Relaxed structures: In0.25Ga0.75As0.75Sb0.25/GaAs0.5625Sb0.4375 on InP(001)

Each layer is strained to the substrate's lattice, and an alloy is one quasirandom cell.

A superlattice of the two layers (As32Ga44In4Sb16), relaxed in r2SCAN:
96
Lattice="8.3226 0 0 0 8.3226 0 0 0 35.048" pbc="T T T"
Ga 4.264 0.081 0.596
Ga 4.131 4.1 0.732
Ga 0.014 4.16 0.716
Ga 8.228 8.321 0.658
As 6.197 0.004 2.103
As 2.083 4.155 2.141
As 6.226 4.159 2.063
Sb 2.131 8.318 2.1
Ga 6.171 2.115 3.462
Ga 6.154 6.204 3.488
Ga 2.164 2.163 3.577
Ga 2.177 6.149 3.605
Sb 8.292 2.049 4.987
As 4.2 2.194 4.955
As 4.2 6.106 5.025
Sb 8.289 6.29 5.042
In 4.239 0.02 6.442
Ga 4.196 4.107 6.544
Ga 8.209 0.044 6.619
In 0.005 4.134 6.757
Sb 2.017 0.077 8.103
As 6.278 0.099 8.109
As 2.235 4.065 8.124
As 6.111 4.066 8.114
Ga 6.222 2.099 9.585
In 6.228 6.233 9.582
Ga 2.108 2.155 9.681
In 2.099 6.153 9.703
As 4.199 2.089 11.043
As 8.29 2.131 11.038
As 4.206 6.235 11.213
As 8.281 6.204 11.215
Ga 4.238 0.038 12.449
Ga 8.23 0.043 12.467
Ga 4.199 4.128 12.5
Ga 8.283 4.126 12.567
Sb 2.098 0.021 13.939
As 6.205 0.023 13.921
As 2.122 4.138 13.873
As 6.199 4.138 13.954
Ga 6.136 2.078 15.341
Ga 6.146 6.242 15.314
Ga 2.19 2.208 15.384
Ga 2.172 6.113 15.351
As 4.165 2.112 16.845
Sb 8.32 2.126 16.808
As 4.159 6.208 16.813
Sb 8.319 6.199 16.823
Ga 4.079 8.314 18.182
Ga 0.102 0.017 18.301
Ga 4.182 4.167 18.287
Ga 8.284 4.144 18.436
As 2.111 0.01 19.694
Sb 6.23 0.003 19.729
As 2.098 4.153 19.698
As 6.213 4.149 19.794
Ga 2.099 2.089 21.107
Ga 2.041 6.238 21.053
Ga 6.312 6.159 21.21
Ga 6.22 2.15 21.255
As 0.051 2.094 22.54
As 0.068 6.23 22.547
As 4.105 2.096 22.593
Sb 4.12 6.234 22.649
Ga 0.09 0.008 23.932
Ga 0.105 4.156 23.946
Ga 4.057 0.124 24.071
Ga 4.047 4.043 24.089
As 2.034 0.037 25.476
Sb 6.275 0.043 25.492
As 2.033 4.124 25.479
Sb 6.277 4.124 25.495
Ga 2.068 6.23 26.811
Ga 1.982 2.094 26.921
Ga 6.239 6.247 27.011
Ga 6.367 2.081 27.125
As 0.075 2.097 28.494
Sb 4.115 2.09 28.498
Sb 0.056 6.236 28.489
Sb 4.094 6.229 28.496
Ga 0.113 0.113 29.938
Ga 0.045 4.059 29.996
Ga 4.031 0.002 30.06
Ga 4.127 4.154 30.114
Sb 6.276 0.029 31.435
As 6.291 4.116 31.394
As 2.026 0.037 31.489
As 2.037 4.129 31.485
Ga 6.38 6.117 32.818
Ga 1.954 6.241 32.816
Ga 2.06 2.089 32.93
Ga 6.254 2.19 32.942
Sb 4.174 6.208 34.224
As 4.166 2.131 34.293
As 8.311 2.105 34.349
As 8.316 6.215 34.331
